Relaxed surfaces of Mo3C (P4/nmm)

Miller indices refer to the conventional cell with roughly a = 3.1 Å, c = 11.0 Å. A slab's termination, or an adsorbate's site, needn't be the most stable one. Unless it was free, the lattice is the bulk crystal's, which may come from another functional.

A (001) slab (2 C and 6 Mo atoms), relaxed in RPBE:
8
Lattice="3.1158 0 0 0 3.1158 0 0 0 23.5443" pbc="T T F"
C 0.779 0.779 7.269
Mo 2.337 2.337 7.577
Mo 0.779 0.779 9.396
Mo 2.337 2.337 10.968
Mo 0.779 0.779 12.576
Mo 2.337 2.337 14.149
Mo 0.779 0.779 15.968
C 2.337 2.337 16.275

A (001) slab with CO added as an adsorbate (9 C, 24 Mo and 1 O atoms), relaxed in RPBE with the first 16 atoms held:
34
Lattice="6.2316 0 0 0 6.2316 0 0 0 23.5443" pbc="T T F"
C 0.779 0.779 6.019
C 3.895 0.779 6.019
C 0.779 3.895 6.019
C 3.895 3.895 6.019
Mo 2.337 2.337 6.327
Mo 5.453 2.337 6.327
Mo 2.337 5.453 6.327
Mo 5.453 5.453 6.327
Mo 0.779 0.779 8.146
Mo 3.895 0.779 8.146
Mo 0.779 3.895 8.146
Mo 3.895 3.895 8.146
Mo 2.337 2.337 9.718
Mo 5.453 2.337 9.718
Mo 2.337 5.453 9.718
Mo 5.453 5.453 9.718
Mo 0.779 0.784 11.316
Mo 3.895 0.775 11.326
Mo 0.779 3.898 11.326
Mo 3.895 3.89 11.341
Mo 2.329 2.328 12.894
Mo 5.461 2.328 12.894
Mo 2.328 5.461 12.887
Mo 5.462 5.461 12.887
Mo 3.895 0.818 14.683
Mo 0.779 3.848 14.683
Mo 3.895 3.904 14.762
Mo 0.779 0.765 14.862
C 2.355 2.353 15.019
C 5.434 2.353 15.019
C 2.358 5.429 14.993
C 5.431 5.429 14.993
C 0.779 0.722 16.907
O 0.779 0.695 18.061

A (001) slab with CO added as an adsorbate (9 C, 24 Mo and 1 O atoms), relaxed in RPBE with the first 16 atoms held:
34
Lattice="6.2316 0 0 0 6.2316 0 0 0 23.5443" pbc="T T F"
C 0.779 0.779 6.019
C 3.895 0.779 6.019
C 0.779 3.895 6.019
C 3.895 3.895 6.019
Mo 2.337 2.337 6.327
Mo 5.453 2.337 6.327
Mo 2.337 5.453 6.327
Mo 5.453 5.453 6.327
Mo 0.779 0.779 8.146
Mo 3.895 0.779 8.146
Mo 0.779 3.895 8.146
Mo 3.895 3.895 8.146
Mo 2.337 2.337 9.718
Mo 5.453 2.337 9.718
Mo 2.337 5.453 9.718
Mo 5.453 5.453 9.718
Mo 0.766 0.79 11.325
Mo 3.908 0.79 11.325
Mo 0.766 3.882 11.325
Mo 3.908 3.881 11.325
Mo 2.338 5.452 12.811
Mo 2.337 2.336 12.872
Mo 5.453 5.451 12.873
Mo 5.453 2.335 12.981
Mo 0.879 0.678 14.684
Mo 3.798 0.678 14.683
Mo 0.876 3.991 14.684
Mo 3.795 3.991 14.683
C 2.337 2.335 15.014
C 2.337 5.449 15.039
C 5.453 5.451 15.013
C 5.453 2.334 15.254
C 5.454 2.33 16.582
O 5.455 2.328 17.764

A (001) slab (8 C and 24 Mo atoms), relaxed in RPBE with the first 16 atoms held:
32
Lattice="6.2316 0 0 0 6.2316 0 0 0 23.5443" pbc="T T F"
C 0.779 0.779 6.019
C 3.895 0.779 6.019
C 0.779 3.895 6.019
C 3.895 3.895 6.019
Mo 2.337 2.337 6.327
Mo 5.453 2.337 6.327
Mo 2.337 5.453 6.327
Mo 5.453 5.453 6.327
Mo 0.779 0.779 8.146
Mo 3.895 0.779 8.146
Mo 0.779 3.895 8.146
Mo 3.895 3.895 8.146
Mo 2.337 2.337 9.718
Mo 5.453 2.337 9.718
Mo 2.337 5.453 9.718
Mo 5.453 5.453 9.718
Mo 0.779 0.785 11.324
Mo 3.895 0.776 11.324
Mo 0.779 3.899 11.324
Mo 3.895 3.89 11.323
Mo 2.337 2.338 12.895
Mo 5.453 2.338 12.895
Mo 2.337 5.453 12.893
Mo 5.453 5.453 12.893
Mo 0.779 0.749 14.715
Mo 3.895 0.812 14.716
Mo 0.779 3.864 14.716
Mo 3.895 3.923 14.716
C 2.336 2.337 15.025
C 5.453 2.337 15.025
C 2.337 5.453 15.022
C 5.452 5.453 15.022
